Relaxed structures from a DFT study of a free-standing (010) film of 6 cation layers cut from polar orthorhombic (Pca21) HfO2; polar axis c, with 1 H2O taken up on each face per 26 Å² cell

They can include metastable forms, forms that only their symmetry keeps from distorting, and reference structures, such as a clean host or a free molecule. Many lattices were held, and may come from another functional. Learned potentials proposed many of the starting structures, and made any amorphous part.

A film (4 H, 12 Hf and 26 O atoms), relaxed in r2SCAN+rVV10:
42
Lattice="5.0381 0 0 0 5.2247 0 0 0 31.4" pbc="T T F"
H 3.442 3.305 7.019
O 3.821 3.607 7.848
H 4.105 5.13 8.074
O 4.527 0.699 8.519
O 2.002 1.582 8.541
Hf 3.604 2.346 9.427
Hf 1.157 0.245 9.688
O 2.423 3.968 10.422
O 4.934 3.816 10.454
O 4.957 1.327 10.925
O 2.442 1.269 11.023
Hf 1.178 2.8 11.847
Hf 3.713 5.001 11.855
O 3.048 3.28 12.813
O 0.548 4.563 12.798
O 3.087 0.648 13.602
O 0.55 1.942 13.58
Hf 1.213 0.176 14.543
Hf 3.724 2.421 14.54
O 4.981 3.851 15.476
O 2.463 3.973 15.487
O 4.982 1.241 15.912
O 2.462 1.362 15.924
Hf 1.205 2.793 16.86
Hf 3.732 5.037 16.856
O 3.069 3.271 17.819
O 0.569 4.565 17.797
O 3.068 0.651 18.602
O 0.529 1.933 18.586
Hf 1.195 0.212 19.545
Hf 3.698 2.413 19.552
O 4.963 3.944 20.377
O 2.439 3.885 20.474
O 2.416 1.396 20.945
O 4.942 1.245 20.977
Hf 3.677 4.968 21.712
Hf 1.086 2.866 21.972
O 4.521 3.629 22.858
O 2.008 4.514 22.879
H 1.587 0.083 23.325
O 1.306 1.607 23.552
H 0.927 1.908 24.381

A film (4 H, 12 Hf and 26 O atoms), relaxed in r2SCAN+rVV10:
42
Lattice="5.0381 0 0 0 5.2247 0 0 0 31.4" pbc="T T F"
H 1.402 4.462 7.021
O 1.062 4.164 7.868
H 0.722 2.635 8.06
O 2.791 1.077 8.502
O 0.266 1.847 8.476
Hf 1.264 0.244 9.412
Hf 3.694 2.356 9.684
O 2.494 3.964 10.416
O 5.007 3.872 10.469
O 4.946 1.266 10.912
O 2.421 1.302 11.011
Hf 1.193 2.816 11.851
Hf 3.734 5.023 11.858
O 3.061 3.278 12.804
O 0.543 4.552 12.833
O 3.087 0.658 13.6
O 0.548 1.94 13.568
Hf 1.219 0.183 14.547
Hf 3.733 2.429 14.541
O 4.988 3.853 15.486
O 2.472 3.98 15.485
O 4.99 1.247 15.911
O 2.473 1.372 15.926
Hf 1.213 2.8 16.862
Hf 3.739 5.045 16.858
O 3.076 3.281 17.82
O 0.577 4.575 17.797
O 3.074 0.659 18.603
O 0.534 1.943 18.586
Hf 1.198 0.221 19.544
Hf 3.701 2.422 19.552
O 4.965 3.954 20.374
O 2.441 3.894 20.472
O 2.418 1.406 20.944
O 4.945 1.254 20.977
Hf 3.679 4.977 21.709
Hf 1.088 2.875 21.969
O 4.521 3.636 22.855
O 2.008 4.524 22.875
H 1.589 0.094 23.321
O 1.31 1.617 23.549
H 0.932 1.918 24.379

A film (4 H, 12 Hf and 26 O atoms), relaxed in r2SCAN+rVV10:
42
Lattice="5.0381 0 0 0 5.2247 0 0 0 30.7" pbc="T T F"
H 3.453 3.317 6.998
O 3.837 3.617 7.826
H 4.125 5.138 8.052
O 4.547 0.707 8.497
O 2.022 1.591 8.518
Hf 3.625 2.354 9.404
Hf 1.178 0.252 9.664
O 4.955 3.823 10.429
O 2.443 3.975 10.4
O 4.979 1.334 10.902
O 2.464 1.277 10.998
Hf 1.201 2.806 11.823
Hf 3.734 5.008 11.831
O 3.069 3.288 12.794
O 0.568 4.568 12.773
O 3.113 0.66 13.574
O 0.575 1.95 13.557
Hf 1.24 0.179 14.515
Hf 3.756 2.429 14.518
O 5.013 3.855 15.469
O 2.493 3.99 15.465
O 5.014 1.23 15.887
O 2.492 1.371 15.892
Hf 1.238 2.778 16.838
Hf 3.747 5.04 16.841
O 3.091 3.289 17.804
O 0.518 4.532 17.837
O 0.566 1.956 18.533
O 3.044 0.699 18.568
Hf 1.263 0.126 19.503
Hf 3.755 2.398 19.547
O 2.46 3.892 20.41
O 5.002 1.101 20.702
O 4.965 3.79 20.652
O 2.492 1.32 21.119
Hf 1.203 2.779 21.937
Hf 3.78 5.028 21.906
O 2.63 3.744 22.925
O 4.813 1.574 23.064
O 0.169 4.208 23.183
H 4.36 2.14 23.702
H 0.768 4.776 23.671
